Relaxed structures from a DFT study of Cu substituting for Ru at the coincidence interface of RuAl(110) with Ti-terminated TiN(111)

They can include metastable forms and reference structures, such as a clean host or a free molecule. Learned potentials proposed many of the starting structures, and made any amorphous part.

A periodic cell (Al78CuN63Ru77Ti84), relaxed in r2SCAN with the first 68 atoms held:
303
Lattice="-2.9827 8.4365 0 -17.8964 -4.2182 0 0.049 0.2962 22.4024" pbc="T T T"
N -12.57 -0.913 18.349
N -15.535 -0.338 18.343
N -14.607 4.693 18.337
N -14.542 -3.151 18.364
N -17.485 -2.55 18.403
N -9.612 -1.518 18.416
N -18.515 0.248 18.357
N -7.617 0.705 18.439
N -10.617 1.309 18.4
N -13.598 1.882 18.378
N -16.556 2.457 18.387
N -19.497 3.048 18.406
N -8.658 3.514 18.415
N -11.647 4.104 18.364
N -3.623 5.074 18.389
N -6.622 5.694 18.447
N -4.571 7.875 18.431
N -4.587 0.071 18.464
N -2.596 2.283 18.455
N -5.631 2.909 18.454
N -9.627 6.313 18.472
Ti -12.896 -2.577 19.523
Ti -15.791 -1.997 19.533
Ti -11.995 2.434 19.497
Ti -0.883 2.808 19.515
Ti -14.958 3.036 19.514
Ti -12.997 5.222 19.54
Ti -4.922 6.165 19.546
Ti -7.98 -0.923 19.558
Ti -10.929 -0.317 19.562
Ti -13.887 0.222 19.587
Ti -2.849 0.608 19.623
Ti -16.855 0.752 19.596
Ti -5.904 1.201 19.615
Ti -8.972 1.828 19.593
Ti -3.946 3.429 19.582
Ti -17.883 3.623 19.553
Ti -7.011 4.033 19.61
Ti -10.038 4.619 19.611
Ti -1.94 5.539 19.564
Ti -7.95 6.827 19.589
Ti -2.895 8.449 19.572
Ru -15.34 4.634 21.64
Ru -18.453 4.808 21.649
Ru -12.335 0.42 21.672
Ru -9.36 0.365 21.673
Ru -15.378 0.53 21.69
Ru -18.414 0.641 21.697
Ru -0.652 0.641 21.748
Ru -12.19 4.625 21.726
Ru -3.452 4.836 21.716
Ru -6.486 0.363 21.788
Ru -9.165 4.659 21.817
Ru -6.302 4.822 21.774
Al -10.859 -1.746 21.929
Al -13.932 -1.593 21.899
Al -17.003 -1.483 21.92
Ru -3.638 0.549 21.852
Al -13.752 2.548 21.922
Al -10.732 2.527 21.921
Al -16.845 2.63 21.941
Al -7.798 2.546 21.99
Al -4.996 2.647 22.024
Al -2.088 2.718 21.974
Al -19.919 2.755 21.967
Al -10.791 6.669 22.092
Al -4.99 6.977 22.1
Al -7.888 6.814 22.215
Al -16.956 -3.955 1.535
Ru -15.448 -1.882 1.532
Ru -12.426 -1.938 1.527
Al -16.938 0.244 1.508
Al -13.912 0.185 1.493
Al -10.911 0.153 1.509
Ru -15.401 2.306 1.542
Al -16.92 4.432 1.488
Al -13.891 4.378 1.505
Al -2.032 4.481 1.544
Ru -9.431 -1.965 1.602
Ru -18.445 -1.844 1.585
Al -7.96 0.172 1.601
Al -2.047 0.266 1.625
Ru -12.388 2.269 1.556
Ru -9.418 2.276 1.597
Ru -6.465 2.31 1.643
Ru -18.427 2.359 1.561
Ru -3.512 2.353 1.63
Al -10.888 4.363 1.598
Al -4.969 4.45 1.623
Ru -3.51 6.597 1.638
Al -5.019 0.217 1.676
Al -7.905 4.403 1.663
Ru -9.443 6.49 1.734
Ru -6.462 6.564 1.739
Al -13.929 -1.909 3.645
Ru -18.423 0.218 3.648
Ru -15.427 0.204 3.609
Ru -12.425 0.19 3.615
Ru -18.406 4.432 3.634
Ru -15.419 4.413 3.62
Al -16.919 -1.897 3.672
Al -10.942 -1.92 3.683
Ru -9.448 0.187 3.673
Ru -6.48 0.199 3.746
Ru -0.513 0.223 3.695
Al -19.896 2.329 3.725
Al -16.921 2.316 3.661
Al -13.922 2.302 3.659
Al -10.93 2.3 3.705
Al -2.013 2.325 3.735
Ru -12.434 4.4 3.666
Ru -9.447 4.409 3.732
Ru -3.489 4.441 3.71
Ru -3.498 0.217 3.753
Al -7.963 2.308 3.752
Al -4.984 2.322 3.771
Ru -6.46 4.429 3.752
Al -10.959 6.519 3.779
Al -7.961 6.532 3.838
Al -4.968 6.545 3.811
Al -16.929 0.186 5.713
Al -13.937 0.201 5.678
Al -10.938 0.215 5.731
Al -16.912 4.411 5.736
Al -13.939 4.425 5.75
Ru -18.388 -1.933 5.803
Ru -15.415 -1.923 5.761
Ru -12.433 -1.902 5.767
Ru -9.467 -1.892 5.837
Al -7.973 0.216 5.828
Al -1.989 0.192 5.839
Ru -18.402 2.288 5.807
Ru -15.437 2.305 5.763
Ru -12.451 2.326 5.779
Ru -9.463 2.335 5.844
Al -19.878 4.401 5.776
Al -10.965 4.434 5.807
Al -1.997 4.398 5.802
Al -4.983 0.208 5.874
Ru -6.491 2.322 5.87
Ru -3.489 2.301 5.866
Al -7.977 4.438 5.854
Al -4.976 4.416 5.853
Ru -9.473 6.547 5.897
Ru -6.469 6.535 5.905
Ru -3.471 6.51 5.871
Al -13.896 -1.92 7.839
Ru -15.435 0.167 7.781
Ru -12.453 0.244 7.777
Al -16.87 -1.973 7.891
Al -10.953 -1.873 7.91
Ru -18.39 0.126 7.897
Ru -0.466 0.138 7.934
Ru -9.482 0.265 7.905
Al -16.925 2.279 7.896
Al -13.991 2.33 7.851
Al -1.937 2.252 7.921
Al -11.007 2.374 7.911
Ru -18.381 4.378 7.884
Ru -15.429 4.425 7.868
Ru -12.478 4.46 7.911
Ru -6.487 0.24 7.99
Ru -3.456 0.21 8.009
Al -19.861 2.243 7.969
Al -5.005 2.305 7.965
Al -8 2.358 8
Ru -6.496 4.433 7.971
Ru -3.48 4.352 7.976
Ru -9.507 4.467 7.959
Al -4.96 6.493 8.001
Al -10.985 6.582 8.001
Al -7.981 6.558 8.016
Al -13.955 0.214 9.701
Al -16.858 0.049 9.833
Al -11.052 0.362 9.816
Al -19.758 4.31 9.943
Al -16.843 4.388 9.893
Al -14.04 4.486 9.923
Al -1.826 0.031 10.004
Al -4.959 0.184 10.018
Al -8.005 0.34 9.981
Al -1.922 4.28 9.961
Al -5.049 4.428 9.982
Al -11.113 4.499 9.992
Al -8.083 4.482 9.996
Ru -15.236 -1.956 10.066
Ru -12.379 -1.769 10.121
Ru -15.537 2.207 10.149
Cu -3.409 2.209 10.088
Ru -12.674 2.37 10.097
Ru -18.252 -2.053 10.17
Ru -9.5 -1.766 10.24
Ru -18.386 2.203 10.2
Ru -9.645 2.403 10.181
Ru -3.421 6.348 10.217
Ru -6.473 6.534 10.221
Ru -9.514 6.602 10.242
Ru -6.478 2.383 10.257
Ti -12.953 -2.581 12.301
Ti -15.998 -1.99 12.301
Ti -13.885 0.232 12.325
Ti -11.799 2.438 12.305
Ti -14.826 3.023 12.306
Ti -17.894 3.632 12.337
Ti -12.866 5.228 12.319
Ti -1.995 5.733 12.346
Ti -4.977 6.306 12.308
Ti -7.953 6.836 12.324
Ti -7.927 -1.065 12.354
Ti -10.873 -0.455 12.356
Ti -3.052 0.61 12.391
Ti -16.908 0.9 12.374
Ti -5.969 1.199 12.395
Ti -8.841 1.838 12.373
Ti -1.028 2.84 12.366
Ti -3.947 3.474 12.387
Ti -6.873 4.03 12.408
Ti -9.844 4.625 12.414
Ti -3.061 8.469 12.398
N -12.209 0.744 13.443
N -16.261 -3.662 13.464
N -11.238 -2.084 13.475
N -14.269 -1.449 13.453
N -17.26 -0.816 13.488
N -9.242 0.139 13.497
N -1.364 1.172 13.515
N -15.212 1.364 13.472
N -4.312 1.78 13.518
N -18.212 1.984 13.53
N -10.187 2.954 13.549
N -13.178 3.542 13.499
N -2.328 4.014 13.518
N -16.206 4.148 13.461
N -5.271 4.6 13.522
N -8.233 5.175 13.534
N -11.218 5.747 13.515
N -6.284 -0.467 13.563
N -7.231 2.368 13.576
N -3.32 6.813 13.556
N -6.297 7.406 13.559
Ti -14.586 -3.134 14.645
Ti -17.562 -2.522 14.693
Ti -9.572 -1.544 14.7
Ti -12.572 -0.93 14.674
Ti -15.57 -0.318 14.673
Ti -18.576 0.302 14.702
Ti -7.615 0.678 14.744
Ti -10.568 1.277 14.69
Ti -13.541 1.863 14.657
Ti -2.649 2.3 14.716
Ti -16.531 2.494 14.682
Ti -5.594 2.89 14.748
Ti -19.522 3.117 14.71
Ti -11.563 4.095 14.724
Ti -14.566 4.701 14.673
Ti -3.634 5.131 14.708
Ti -6.607 5.716 14.725
Ti -9.57 6.299 14.73
Ti -4.631 7.935 14.747
Ti -4.633 0.1 14.759
Ti -8.567 3.503 14.765
N -12.904 -2.605 15.908
N -15.883 -2.003 15.924
N -10.92 -0.39 15.934
N -13.901 0.208 15.911
N -16.88 0.808 15.929
N -11.91 2.415 15.934
N -14.892 3.015 15.916
N -17.873 3.626 15.933
N -12.908 5.236 15.936
N -7.932 -0.989 15.979
N -2.971 0.627 15.99
N -5.947 1.227 16.006
N -8.927 1.822 15.977
N -0.979 2.823 15.955
N -3.961 3.431 15.981
N -6.939 4.045 15.996
N -9.923 4.644 15.98
N -1.969 5.641 15.962
N -4.954 6.251 15.987
N -7.93 6.851 16.001
N -2.963 8.452 15.962
Ti -14.213 -1.465 17.144
Ti -13.265 3.558 17.149
Ti -11.239 -2.056 17.171
Ti -17.204 -0.873 17.171
Ti -6.28 -0.45 17.237
Ti -9.28 0.165 17.214
Ti -12.26 0.76 17.183
Ti -1.291 1.141 17.228
Ti -15.221 1.346 17.191
Ti -18.194 1.923 17.201
Ti -7.269 2.358 17.24
Ti -10.27 2.962 17.189
Ti -2.311 3.943 17.21
Ti -16.231 4.163 17.155
Ti -5.303 4.567 17.235
Ti -19.193 4.759 17.195
Ti -11.267 5.782 17.222
Ti -3.271 6.755 17.215
Ti -6.267 7.379 17.245
Ti -4.268 1.754 17.273
Ti -8.296 5.194 17.26

A periodic cell (Al78CuN63Ru77Ti84), relaxed in r2SCAN with the first 68 atoms held:
303
Lattice="-2.9827 8.4365 0 -17.8964 -4.2182 0 0.049 0.2962 22.4024" pbc="T T T"
N -12.57 -0.913 18.349
N -15.535 -0.338 18.343
N -14.607 4.693 18.337
N -14.542 -3.151 18.364
N -17.485 -2.55 18.403
N -9.612 -1.518 18.416
N -18.515 0.248 18.357
N -7.617 0.705 18.439
N -10.617 1.309 18.4
N -13.598 1.882 18.378
N -16.556 2.457 18.387
N -19.497 3.048 18.406
N -8.658 3.514 18.415
N -11.647 4.104 18.364
N -3.623 5.074 18.389
N -6.622 5.694 18.447
N -4.571 7.875 18.431
N -4.587 0.071 18.464
N -2.596 2.283 18.455
N -5.631 2.909 18.454
N -9.627 6.313 18.472
Ti -12.896 -2.577 19.523
Ti -15.791 -1.997 19.533
Ti -11.995 2.434 19.497
Ti -0.883 2.808 19.515
Ti -14.958 3.036 19.514
Ti -12.997 5.222 19.54
Ti -4.922 6.165 19.546
Ti -7.98 -0.923 19.558
Ti -10.929 -0.317 19.562
Ti -13.887 0.222 19.587
Ti -2.849 0.608 19.623
Ti -16.855 0.752 19.596
Ti -5.904 1.201 19.615
Ti -8.972 1.828 19.593
Ti -3.946 3.429 19.582
Ti -17.883 3.623 19.553
Ti -7.011 4.033 19.61
Ti -10.038 4.619 19.611
Ti -1.94 5.539 19.564
Ti -7.95 6.827 19.589
Ti -2.895 8.449 19.572
Ru -15.34 4.634 21.64
Ru -18.453 4.808 21.649
Ru -12.335 0.42 21.672
Ru -9.36 0.365 21.673
Ru -15.378 0.53 21.69
Ru -18.414 0.641 21.697
Ru -0.652 0.641 21.748
Ru -12.19 4.625 21.726
Ru -3.452 4.836 21.716
Ru -6.486 0.363 21.788
Ru -9.165 4.659 21.817
Ru -6.302 4.822 21.774
Al -10.859 -1.746 21.929
Al -13.932 -1.593 21.899
Al -17.003 -1.483 21.92
Ru -3.638 0.549 21.852
Al -13.752 2.548 21.922
Al -10.732 2.527 21.921
Al -16.845 2.63 21.941
Al -7.798 2.546 21.99
Al -4.996 2.647 22.024
Al -2.088 2.718 21.974
Al -19.919 2.755 21.967
Al -10.791 6.669 22.092
Al -4.99 6.977 22.1
Al -7.888 6.814 22.215
Al -16.953 -3.95 1.532
Ru -15.444 -1.878 1.532
Ru -12.42 -1.933 1.525
Al -16.931 0.247 1.507
Al -13.905 0.189 1.493
Al -10.903 0.158 1.509
Ru -15.394 2.309 1.538
Al -16.914 4.437 1.486
Al -13.883 4.382 1.502
Al -2.029 4.486 1.544
Ru -9.425 -1.959 1.602
Ru -18.44 -1.838 1.586
Al -7.952 0.177 1.604
Al -2.042 0.271 1.625
Ru -12.379 2.274 1.552
Ru -9.411 2.28 1.6
Ru -6.459 2.314 1.647
Ru -18.423 2.363 1.556
Ru -3.508 2.357 1.633
Al -10.879 4.368 1.599
Al -4.964 4.455 1.624
Ru -3.507 6.602 1.635
Al -5.013 0.221 1.679
Al -7.898 4.407 1.665
Ru -9.437 6.496 1.736
Ru -6.459 6.569 1.738
Al -13.916 -1.9 3.643
Ru -18.413 0.226 3.645
Ru -15.415 0.21 3.607
Ru -12.41 0.197 3.615
Al -16.91 2.326 3.649
Al -13.902 2.309 3.645
Ru -18.398 4.444 3.626
Ru -15.404 4.422 3.612
Al -16.913 -1.887 3.679
Al -10.928 -1.91 3.682
Ru -9.435 0.199 3.677
Ru -0.504 0.236 3.694
Al -19.889 2.341 3.711
Al -10.918 2.31 3.706
Al -2.003 2.335 3.742
Ru -12.42 4.411 3.663
Ru -9.433 4.418 3.736
Ru -3.48 4.448 3.712
Ru -6.469 0.209 3.751
Ru -3.487 0.228 3.756
Al -7.946 2.318 3.764
Al -4.972 2.33 3.783
Ru -6.449 4.436 3.756
Al -10.947 6.529 3.78
Al -7.949 6.542 3.839
Al -4.963 6.555 3.801
Al -16.911 0.204 5.706
Al -13.918 0.209 5.679
Al -10.922 0.23 5.738
Ru -15.405 2.32 5.733
Al -16.893 4.424 5.72
Al -13.92 4.442 5.744
Ru -18.383 -1.911 5.821
Ru -15.399 -1.911 5.757
Ru -12.414 -1.889 5.762
Ru -9.449 -1.876 5.837
Al -7.957 0.232 5.834
Al -1.97 0.21 5.841
Ru -18.391 2.311 5.784
Ru -12.436 2.339 5.777
Ru -9.447 2.349 5.85
Al -19.87 4.421 5.772
Al -10.951 4.448 5.807
Al -1.978 4.418 5.797
Ru -3.466 6.528 5.848
Al -4.966 0.222 5.875
Ru -6.463 2.336 5.897
Ru -3.469 2.315 5.884
Al -7.957 4.448 5.861
Al -4.956 4.427 5.861
Ru -6.449 6.545 5.908
Ru -9.456 6.559 5.9
Al -13.869 -1.898 7.829
Ru -15.415 0.179 7.779
Ru -12.436 0.264 7.785
Al -16.876 2.298 7.809
Al -13.985 2.342 7.842
Al -16.849 -1.96 7.885
Al -10.934 -1.85 7.907
Ru -18.357 0.178 7.901
Ru -0.436 0.156 7.94
Ru -9.462 0.285 7.916
Al -19.856 2.273 7.905
Al -10.997 2.391 7.915
Ru -18.354 4.388 7.882
Ru -15.413 4.439 7.858
Ru -12.466 4.473 7.91
Ru -3.436 0.194 7.99
Ru -6.465 0.254 7.99
Al -4.952 2.321 8.024
Al -1.93 2.271 7.981
Al -7.984 2.379 8.011
Ru -3.433 4.399 7.966
Ru -9.492 4.484 7.96
Ru -6.467 4.452 7.98
Al -4.92 6.509 8.003
Al -10.968 6.599 8.003
Al -7.961 6.567 8.019
Al -13.952 0.229 9.701
Al -16.795 0.003 9.825
Al -11.037 0.394 9.824
Al -19.741 4.347 9.946
Al -16.788 4.427 9.887
Al -14.026 4.514 9.916
Al -1.821 0.095 10.008
Al -4.909 0.202 10.02
Al -7.977 0.369 9.988
Al -1.9 4.267 9.97
Al -4.952 4.43 9.976
Al -11.107 4.522 9.991
Al -8.072 4.507 9.989
Ru -15.188 -1.981 10.066
Ru -12.346 -1.739 10.129
Cu -18.335 2.177 10.052
Ru -15.646 2.212 10.138
Ru -12.714 2.385 10.107
Ru -18.201 -2.012 10.171
Ru -9.476 -1.744 10.241
Ru -9.649 2.432 10.19
Ru -3.302 6.412 10.229
Ru -6.417 6.519 10.225
Ru -9.482 6.631 10.241
Ru -3.385 2.231 10.271
Ru -6.48 2.429 10.276
Ti -12.957 -2.578 12.298
Ti -16.014 -1.989 12.287
Ti -7.928 -1.067 12.35
Ti -13.889 0.227 12.324
Ti -11.81 2.435 12.303
Ti -14.84 3.02 12.292
Ti -17.899 3.649 12.334
Ti -12.874 5.224 12.319
Ti -4.982 6.304 12.324
Ti -7.95 6.829 12.328
Ti -10.878 -0.459 12.356
Ti -3.06 0.612 12.385
Ti -16.923 0.884 12.359
Ti -5.958 1.191 12.39
Ti -8.844 1.83 12.376
Ti -1.045 2.828 12.363
Ti -3.96 3.421 12.367
Ti -6.877 4.015 12.398
Ti -9.846 4.619 12.416
Ti -2.03 5.721 12.388
Ti -3.059 8.476 12.412
N -12.214 0.741 13.441
N -16.223 4.148 13.448
N -16.262 -3.658 13.467
N -11.243 -2.087 13.475
N -14.272 -1.448 13.451
N -17.264 -0.819 13.49
N -9.244 0.134 13.497
N -1.375 1.168 13.525
N -15.228 1.358 13.459
N -18.221 1.984 13.486
N -10.195 2.95 13.548
N -13.19 3.54 13.494
N -2.351 4.006 13.52
N -5.285 4.596 13.531
N -8.241 5.17 13.535
N -11.224 5.744 13.512
N -6.284 -0.473 13.564
N -4.313 1.765 13.556
N -7.233 2.359 13.575
N -3.324 6.804 13.565
N -6.301 7.388 13.575
Ti -14.59 -3.131 14.643
Ti -17.562 -2.524 14.692
Ti -9.576 -1.547 14.7
Ti -12.575 -0.931 14.676
Ti -15.572 -0.32 14.671
Ti -18.569 0.312 14.702
Ti -7.615 0.673 14.743
Ti -10.572 1.274 14.69
Ti -13.547 1.862 14.654
Ti -2.644 2.296 14.727
Ti -16.552 2.489 14.665
Ti -19.521 3.11 14.702
Ti -11.571 4.092 14.723
Ti -14.576 4.696 14.67
Ti -3.653 5.127 14.73
Ti -6.62 5.706 14.726
Ti -9.579 6.293 14.731
Ti -4.643 0.081 14.772
Ti -5.612 2.89 14.76
Ti -8.575 3.496 14.764
Ti -4.632 7.929 14.754
N -12.909 -2.606 15.906
N -15.884 -2.003 15.923
N -10.923 -0.392 15.933
N -13.905 0.207 15.908
N -16.883 0.809 15.926
N -11.916 2.413 15.931
N -14.9 3.012 15.91
N -17.875 3.624 15.928
N -12.915 5.232 15.933
N -7.936 -0.992 15.979
N -2.972 0.622 15.995
N -5.95 1.222 16.007
N -8.93 1.819 15.977
N -0.977 2.824 15.956
N -3.967 3.428 15.986
N -6.946 4.04 16
N -9.929 4.64 15.979
N -1.971 5.637 15.959
N -4.961 6.247 15.991
N -7.937 6.847 16.005
N -2.964 8.45 15.962
Ti -14.213 -1.465 17.147
Ti -13.267 3.557 17.149
Ti -11.242 -2.058 17.169
Ti -17.207 -0.874 17.168
Ti -6.283 -0.451 17.24
Ti -9.283 0.164 17.213
Ti -12.263 0.759 17.181
Ti -1.292 1.14 17.231
Ti -15.224 1.347 17.186
Ti -18.197 1.921 17.2
Ti -7.272 2.355 17.241
Ti -10.274 2.962 17.19
Ti -2.313 3.941 17.21
Ti -16.231 4.161 17.155
Ti -5.306 4.564 17.239
Ti -19.195 4.759 17.193
Ti -11.269 5.78 17.223
Ti -3.268 6.755 17.215
Ti -6.265 7.376 17.247
Ti -4.269 1.754 17.273
Ti -8.297 5.193 17.258

A periodic cell (Al78CuN63Ru77Ti84), relaxed in r2SCAN with the first 68 atoms held:
303
Lattice="-2.9827 8.4365 0 -17.8964 -4.2182 0 0.049 0.2962 22.4024" pbc="T T T"
N -12.57 -0.913 18.349
N -15.535 -0.338 18.343
N -14.607 4.693 18.337
N -14.542 -3.151 18.364
N -17.485 -2.55 18.403
N -9.612 -1.518 18.416
N -18.515 0.248 18.357
N -7.617 0.705 18.439
N -10.617 1.309 18.4
N -13.598 1.882 18.378
N -16.556 2.457 18.387
N -19.497 3.048 18.406
N -8.658 3.514 18.415
N -11.647 4.104 18.364
N -3.623 5.074 18.389
N -6.622 5.694 18.447
N -4.571 7.875 18.431
N -4.587 0.071 18.464
N -2.596 2.283 18.455
N -5.631 2.909 18.454
N -9.627 6.313 18.472
Ti -12.896 -2.577 19.523
Ti -15.791 -1.997 19.533
Ti -11.995 2.434 19.497
Ti -0.883 2.808 19.515
Ti -14.958 3.036 19.514
Ti -12.997 5.222 19.54
Ti -4.922 6.165 19.546
Ti -7.98 -0.923 19.558
Ti -10.929 -0.317 19.562
Ti -13.887 0.222 19.587
Ti -2.849 0.608 19.623
Ti -16.855 0.752 19.596
Ti -5.904 1.201 19.615
Ti -8.972 1.828 19.593
Ti -3.946 3.429 19.582
Ti -17.883 3.623 19.553
Ti -7.011 4.033 19.61
Ti -10.038 4.619 19.611
Ti -1.94 5.539 19.564
Ti -7.95 6.827 19.589
Ti -2.895 8.449 19.572
Ru -15.34 4.634 21.64
Ru -18.453 4.808 21.649
Ru -12.335 0.42 21.672
Ru -9.36 0.365 21.673
Ru -15.378 0.53 21.69
Ru -18.414 0.641 21.697
Ru -0.652 0.641 21.748
Ru -12.19 4.625 21.726
Ru -3.452 4.836 21.716
Ru -6.486 0.363 21.788
Ru -9.165 4.659 21.817
Ru -6.302 4.822 21.774
Al -10.859 -1.746 21.929
Al -13.932 -1.593 21.899
Al -17.003 -1.483 21.92
Ru -3.638 0.549 21.852
Al -13.752 2.548 21.922
Al -10.732 2.527 21.921
Al -16.845 2.63 21.941
Al -7.798 2.546 21.99
Al -4.996 2.647 22.024
Al -2.088 2.718 21.974
Al -19.919 2.755 21.967
Al -10.791 6.669 22.092
Al -4.99 6.977 22.1
Al -7.888 6.814 22.215
Al -16.956 -3.955 1.538
Ru -15.446 -1.883 1.533
Ru -12.424 -1.937 1.526
Al -16.929 0.242 1.497
Al -13.909 0.185 1.492
Al -10.909 0.154 1.509
Ru -15.398 2.307 1.541
Al -16.918 4.433 1.489
Al -13.889 4.379 1.504
Al -2.033 4.481 1.542
Ru -9.429 -1.964 1.602
Ru -18.443 -1.847 1.59
Al -7.956 0.173 1.603
Al -2.046 0.266 1.632
Ru -12.385 2.27 1.556
Ru -9.415 2.275 1.599
Ru -6.462 2.31 1.646
Ru -18.425 2.359 1.56
Ru -3.51 2.353 1.632
Al -10.886 4.364 1.599
Al -4.966 4.452 1.621
Ru -3.508 6.598 1.637
Al -5.012 0.219 1.683
Al -7.907 4.404 1.654
Ru -9.442 6.492 1.735
Ru -6.461 6.569 1.742
Al -13.926 -1.91 3.645
Ru -18.404 0.219 3.626
Ru -15.423 0.203 3.607
Ru -12.422 0.191 3.616
Ru -18.403 4.432 3.633
Ru -15.412 4.415 3.619
Al -16.919 -1.902 3.681
Al -10.937 -1.918 3.681
Ru -9.445 0.19 3.674
Ru -6.476 0.202 3.748
Ru -0.51 0.223 3.7
Al -19.894 2.328 3.725
Al -16.914 2.319 3.661
Al -13.919 2.302 3.658
Al -10.925 2.302 3.705
Al -2.01 2.328 3.748
Ru -12.43 4.401 3.666
Ru -9.442 4.411 3.732
Ru -6.469 4.43 3.734
Ru -3.488 4.442 3.708
Ru -3.493 0.229 3.765
Al -7.954 2.308 3.763
Al -4.976 2.325 3.789
Al -10.954 6.521 3.78
Al -7.956 6.542 3.838
Al -4.966 6.549 3.812
Al -16.927 0.186 5.708
Al -13.936 0.202 5.683
Al -10.935 0.219 5.733
Al -16.905 4.414 5.732
Al -1.951 4.41 5.727
Ru -18.392 -1.931 5.823
Ru -15.41 -1.923 5.761
Ru -12.427 -1.9 5.763
Ru -9.462 -1.888 5.835
Al -7.967 0.221 5.824
Al -1.988 0.2 5.848
Ru -18.397 2.291 5.805
Ru -15.431 2.307 5.761
Ru -12.446 2.329 5.776
Ru -9.458 2.337 5.846
Al -19.877 4.4 5.776
Al -13.933 4.427 5.752
Al -10.957 4.438 5.809
Al -5.002 4.424 5.798
Al -4.971 0.223 5.875
Ru -6.472 2.327 5.895
Ru -3.477 2.359 5.933
Al -7.964 4.437 5.853
Ru -6.463 6.537 5.907
Ru -3.469 6.481 5.896
Ru -9.465 6.55 5.897
Al -13.886 -1.908 7.833
Ru -15.447 0.171 7.784
Ru -12.452 0.247 7.779
Al -13.989 2.33 7.848
Al -16.869 -1.968 7.889
Al -10.946 -1.872 7.908
Ru -18.449 0.132 7.888
Ru -0.448 0.115 7.933
Ru -9.476 0.264 7.903
Al -16.925 2.282 7.893
Al -11 2.374 7.91
Ru -18.365 4.397 7.882
Ru -15.423 4.428 7.867
Cu -3.462 4.393 7.921
Ru -12.468 4.458 7.911
Ru -6.491 0.22 7.984
Ru -3.466 0.205 8.002
Al -1.914 2.2 7.987
Al -19.816 2.293 7.962
Al -5.002 2.269 8.027
Al -7.988 2.358 8.003
Ru -6.428 4.429 7.967
Ru -9.485 4.464 7.959
Al -7.97 6.549 8.016
Al -4.989 6.536 8.002
Al -10.981 6.57 7.999
Al -13.954 0.218 9.7
Al -16.869 0.05 9.818
Al -11.043 0.364 9.815
Al -19.74 4.31 9.945
Al -16.835 4.387 9.894
Al -14.035 4.486 9.921
Al -1.831 0.052 10.002
Al -4.947 0.184 10.02
Al -8.003 0.34 9.98
Al -1.896 4.259 9.996
Al -5.038 4.4 10.017
Al -11.105 4.501 9.99
Al -8.067 4.48 9.987
Ru -15.22 -1.952 10.06
Ru -12.367 -1.765 10.122
Ru -15.54 2.207 10.147
Ru -12.673 2.371 10.096
Ru -18.217 -2.061 10.168
Ru -9.492 -1.768 10.24
Ru -18.393 2.193 10.189
Ru -9.645 2.408 10.183
Ru -3.427 6.326 10.162
Ru -6.461 6.512 10.219
Ru -9.503 6.601 10.242
Ru -3.378 2.216 10.26
Ru -6.489 2.384 10.26
Ti -12.953 -2.581 12.299
Ti -16.005 -1.988 12.29
Ti -13.885 0.232 12.325
Ti -11.799 2.438 12.303
Ti -14.827 3.023 12.303
Ti -17.896 3.633 12.335
Ti -12.867 5.228 12.318
Ti -4.984 6.306 12.318
Ti -7.95 6.838 12.33
Ti -7.923 -1.065 12.353
Ti -10.873 -0.455 12.355
Ti -3.061 0.631 12.36
Ti -16.915 0.897 12.366
Ti -5.957 1.201 12.398
Ti -8.838 1.835 12.373
Ti -1.037 2.828 12.355
Ti -3.948 3.446 12.366
Ti -6.878 4.029 12.411
Ti -9.842 4.623 12.412
Ti -1.996 5.736 12.355
Ti -3.059 8.466 12.397
N -14.268 -1.448 13.45
N -12.209 0.743 13.441
N -16.262 -3.661 13.46
N -11.237 -2.084 13.474
N -17.262 -0.815 13.484
N -9.241 0.138 13.496
N -1.369 1.17 13.511
N -15.214 1.363 13.468
N -4.31 1.776 13.546
N -18.214 1.984 13.525
N -10.189 2.953 13.547
N -13.179 3.541 13.497
N -2.334 4.013 13.511
N -16.207 4.148 13.459
N -5.28 4.603 13.528
N -8.239 5.176 13.535
N -11.219 5.747 13.513
N -3.323 6.81 13.55
N -6.283 -0.466 13.564
N -7.229 2.365 13.576
N -6.3 7.4 13.565
Ti -14.588 -3.133 14.642
Ti -17.561 -2.519 14.689
Ti -9.573 -1.544 14.7
Ti -12.572 -0.93 14.673
Ti -15.572 -0.32 14.668
Ti -18.567 0.304 14.704
Ti -7.613 0.678 14.743
Ti -10.568 1.276 14.689
Ti -13.54 1.864 14.656
Ti -2.644 2.3 14.718
Ti -16.534 2.494 14.677
Ti -19.526 3.117 14.707
Ti -11.565 4.094 14.723
Ti -14.566 4.701 14.671
Ti -3.64 5.136 14.715
Ti -6.614 5.71 14.726
Ti -9.575 6.297 14.731
Ti -4.632 7.934 14.743
Ti -4.639 0.089 14.768
Ti -5.606 2.898 14.761
Ti -8.57 3.5 14.764
N -12.906 -2.605 15.906
N -15.883 -2.003 15.922
N -10.92 -0.39 15.933
N -13.901 0.207 15.909
N -16.88 0.808 15.927
N -11.911 2.415 15.933
N -14.894 3.014 15.914
N -17.874 3.626 15.931
N -12.909 5.236 15.935
N -7.933 -0.989 15.979
N -2.971 0.625 15.991
N -5.947 1.226 16.006
N -8.928 1.821 15.977
N -0.976 2.823 15.954
N -3.963 3.432 15.982
N -6.943 4.045 16
N -9.925 4.643 15.98
N -1.97 5.639 15.957
N -4.957 6.252 15.986
N -7.934 6.852 16.003
N -2.965 8.452 15.959
Ti -14.213 -1.465 17.144
Ti -13.265 3.558 17.148
Ti -11.24 -2.057 17.17
Ti -17.205 -0.875 17.169
Ti -6.282 -0.449 17.24
Ti -9.281 0.164 17.213
Ti -12.26 0.76 17.182
Ti -1.291 1.14 17.227
Ti -15.221 1.346 17.189
Ti -18.197 1.922 17.198
Ti -7.27 2.357 17.24
Ti -10.272 2.963 17.19
Ti -2.312 3.942 17.208
Ti -16.231 4.163 17.155
Ti -5.304 4.566 17.237
Ti -19.193 4.759 17.193
Ti -11.268 5.781 17.223
Ti -3.27 6.755 17.213
Ti -6.265 7.378 17.246
Ti -4.267 1.754 17.271
Ti -8.296 5.194 17.258
